Relaxed structures: P63/mmc Ti(0001) on F-43m InAs(110)

15 cells of Ti(0001) on 4 of InAs(110), with [11-20] along [1-10]; the film is strained by −2.1% and −4.0% in the plane and +1.9% along its normal. The learned potential PET-MAD placed the film on the substrate, for up to three pairs of terminations. DFT then relaxed up to 6 Å on each side of the interface, with the rest of the substrate held and the rest of the film rigid, and the same atoms of each slab alone.

The interface (As44In44Ti75), relaxed in r2SCAN+rVV10:
163
Lattice="-8.6093 0 0 -4.3047 -12.1754 0 0 0 48" pbc="T T F"
As -10.756 -10.453 7.309
As -6.452 -10.453 7.309
As -6.452 -4.366 7.309
As -2.147 -4.366 7.309
In -8.607 -11.742 8.041
In -4.302 -11.742 8.041
In -8.607 -5.654 8.041
In -4.302 -5.654 8.041
In -10.752 -9.142 9.62
In -6.447 -9.142 9.62
In -6.447 -3.054 9.62
In -2.143 -3.054 9.62
As -8.6 -7.621 9.742
As -4.296 -7.621 9.742
As -8.6 -1.533 9.742
As -4.296 -1.533 9.742
As -10.758 -10.622 11.835
As -6.453 -10.622 11.835
As -6.453 -4.535 11.835
As -2.148 -4.535 11.835
In -8.606 -12.154 11.895
In -4.301 -12.154 11.895
In -8.606 -6.067 11.895
In -4.301 -6.067 11.895
In -10.762 -9.132 14.012
In -6.457 -9.132 14.012
As -8.609 -7.61 14.012
As -4.305 -7.61 14.012
In -6.457 -3.044 14.012
In -2.152 -3.044 14.012
As -8.609 -1.522 14.012
As -4.305 -1.522 14.012
As -10.762 -10.653 16.164
As -6.457 -10.653 16.164
In -8.609 -6.088 16.164
In -4.305 -6.088 16.164
As -6.457 -4.566 16.164
As -2.152 -4.566 16.164
In -4.305 0 16.164
In 0 0 16.164
In -10.762 -9.132 18.316
In -6.457 -9.132 18.316
As -8.609 -7.61 18.316
As -4.305 -7.61 18.316
In -6.457 -3.044 18.316
In -2.152 -3.044 18.316
As -8.609 -1.522 18.316
As -4.305 -1.522 18.316
As -10.762 -10.653 20.469
As -6.457 -10.653 20.469
In -8.609 -6.088 20.469
In -4.305 -6.088 20.469
As -6.457 -4.566 20.469
As -2.152 -4.566 20.469
In -4.305 0 20.469
In 0 0 20.469
In -10.762 -9.132 22.621
In -6.457 -9.132 22.621
As -8.609 -7.61 22.621
As -4.305 -7.61 22.621
In -6.457 -3.044 22.621
In -2.152 -3.044 22.621
As -8.609 -1.522 22.621
As -4.305 -1.522 22.621
In -8.613 -5.975 24.681
In -4.291 -6.034 24.718
As -10.789 -10.702 24.763
As -6.457 -10.682 24.794
As -6.442 -4.516 24.818
As -2.164 -4.511 24.806
In -4.313 -0.009 24.763
In -0.025 -0.035 24.781
As -8.656 -7.666 26.654
As -4.256 -7.599 26.809
In -10.772 -9.224 26.936
In -6.444 -9.055 26.864
As -4.328 -1.555 26.886
In -6.531 -3.041 27.036
As -8.679 -1.518 26.956
In -2.184 -3.109 27.063
In -8.336 -7.058 29.127
In -4.27 -6.387 29.097
In -4.163 -0.346 29.169
As -10.498 -10.231 29.366
As -2.382 -4.355 29.433
As -6.634 -4.292 29.366
In -8.716 -0.639 29.409
As -6.54 -9.282 29.545
Ti -8.693 -10.387 31.188
Ti -4.558 -3.175 31.229
Ti -10.381 -8.117 31.295
Ti -8.95 -5.481 31.331
Ti -11.887 -10.563 31.448
Ti -4.669 -8.178 31.416
Ti -6.059 -5.709 31.371
Ti -6.022 -0.604 31.44
Ti -6.01 -10.734 31.458
Ti -3.143 -5.721 31.536
Ti -7.462 -3.056 31.461
Ti -1.671 -3.084 31.482
Ti -7.495 -8.007 31.602
Ti -3.173 -0.77 31.673
Ti -8.873 -0.772 31.953
Ti -10.264 -9.707 33.587
Ti -4.672 -4.801 33.64
Ti -5.978 -2.353 33.631
Ti -7.441 -9.768 33.722
Ti -3.182 -7.392 33.712
Ti -9.005 -7.245 33.684
Ti -7.484 -4.931 33.667
Ti -3.178 -2.491 33.742
Ti -8.94 -12.088 33.769
Ti -4.631 -9.786 33.752
Ti -5.967 -7.268 33.766
Ti -1.721 -4.87 33.763
Ti -11.675 -12.151 33.894
Ti -6.099 -12.166 33.923
Ti -8.914 -2.541 33.881
Ti -11.776 -10.523 36.15
Ti -8.907 -10.523 36.15
Ti -6.037 -10.523 36.15
Ti -10.341 -8.088 36.15
Ti -7.472 -8.088 36.15
Ti -4.602 -8.088 36.15
Ti -8.907 -5.653 36.15
Ti -6.037 -5.653 36.15
Ti -3.167 -5.653 36.15
Ti -7.472 -3.218 36.15
Ti -4.602 -3.218 36.15
Ti -1.732 -3.218 36.15
Ti -6.037 -0.783 36.15
Ti -3.167 -0.783 36.15
Ti -0.297 -0.783 36.15
Ti -10.346 -9.759 38.544
Ti -7.476 -9.759 38.544
Ti -4.606 -9.759 38.544
Ti -8.911 -7.324 38.544
Ti -6.041 -7.324 38.544
Ti -3.171 -7.324 38.544
Ti -7.476 -4.889 38.544
Ti -4.606 -4.889 38.544
Ti -1.737 -4.889 38.544
Ti -8.911 -2.453 38.544
Ti -6.041 -2.453 38.544
Ti -3.171 -2.453 38.544
Ti -7.476 -0.018 38.544
Ti -4.606 -0.018 38.544
Ti -1.736 -0.018 38.544
Ti -11.782 -10.537 40.758
Ti -8.912 -10.537 40.758
Ti -6.043 -10.537 40.758
Ti -10.347 -8.102 40.758
Ti -7.477 -8.102 40.758
Ti -4.608 -8.102 40.758
Ti -8.912 -5.667 40.758
Ti -6.043 -5.667 40.758
Ti -3.173 -5.667 40.758
Ti -7.477 -3.232 40.758
Ti -4.608 -3.232 40.758
Ti -1.738 -3.232 40.758
Ti -6.043 -0.797 40.758
Ti -3.173 -0.797 40.758
Ti -0.303 -0.797 40.758

The strained slab of P63/mmc Ti(0001) alone (Ti75), relaxed in r2SCAN+rVV10:
75
Lattice="-8.6093 0 0 -4.3047 -12.1754 0 0 0 22.4" pbc="T T F"
Ti -11.895 -10.516 6.579
Ti -9.027 -10.516 6.581
Ti -6.157 -10.52 6.575
Ti -10.461 -8.08 6.573
Ti -7.594 -8.082 6.58
Ti -4.722 -8.083 6.585
Ti -9.027 -5.646 6.583
Ti -6.158 -5.647 6.571
Ti -3.288 -5.647 6.581
Ti -7.59 -3.212 6.578
Ti -4.722 -3.212 6.581
Ti -1.853 -3.213 6.576
Ti -6.157 -0.776 6.574
Ti -3.286 -0.777 6.58
Ti -0.417 -0.775 6.583
Ti -7.59 -9.752 8.783
Ti -4.725 -9.754 8.783
Ti -10.463 -9.748 8.783
Ti -9.03 -7.318 8.784
Ti -6.159 -7.313 8.783
Ti -3.286 -7.317 8.784
Ti -7.591 -4.881 8.782
Ti -4.726 -4.883 8.781
Ti -1.855 -4.88 8.785
Ti -9.028 -2.448 8.781
Ti -6.159 -2.443 8.783
Ti -3.287 -2.447 8.783
Ti -7.59 -0.01 8.783
Ti -4.725 -0.012 8.782
Ti -1.854 -0.01 8.785
Ti -11.901 -10.524 11.203
Ti -9.031 -10.524 11.203
Ti -6.161 -10.524 11.203
Ti -10.466 -8.088 11.203
Ti -7.596 -8.088 11.203
Ti -4.726 -8.088 11.203
Ti -9.031 -5.653 11.203
Ti -6.161 -5.653 11.203
Ti -3.291 -5.653 11.203
Ti -7.596 -3.218 11.203
Ti -4.726 -3.218 11.203
Ti -1.856 -3.218 11.203
Ti -6.161 -0.783 11.203
Ti -3.291 -0.783 11.203
Ti -0.421 -0.783 11.203
Ti -10.47 -9.759 13.597
Ti -7.6 -9.759 13.597
Ti -4.73 -9.759 13.597
Ti -9.035 -7.324 13.597
Ti -6.165 -7.324 13.597
Ti -3.296 -7.324 13.597
Ti -7.6 -4.889 13.597
Ti -4.73 -4.889 13.597
Ti -1.861 -4.889 13.597
Ti -9.035 -2.454 13.597
Ti -6.165 -2.454 13.597
Ti -3.296 -2.454 13.597
Ti -7.6 -0.019 13.597
Ti -4.73 -0.019 13.597
Ti -1.861 -0.019 13.597
Ti -11.906 -10.537 15.812
Ti -9.037 -10.537 15.812
Ti -6.167 -10.537 15.812
Ti -10.471 -8.102 15.812
Ti -7.602 -8.102 15.812
Ti -4.732 -8.102 15.812
Ti -9.037 -5.667 15.812
Ti -6.167 -5.667 15.812
Ti -3.297 -5.667 15.812
Ti -7.602 -3.232 15.812
Ti -4.732 -3.232 15.812
Ti -1.862 -3.232 15.812
Ti -6.167 -0.797 15.812
Ti -3.297 -0.797 15.812
Ti -0.427 -0.797 15.812
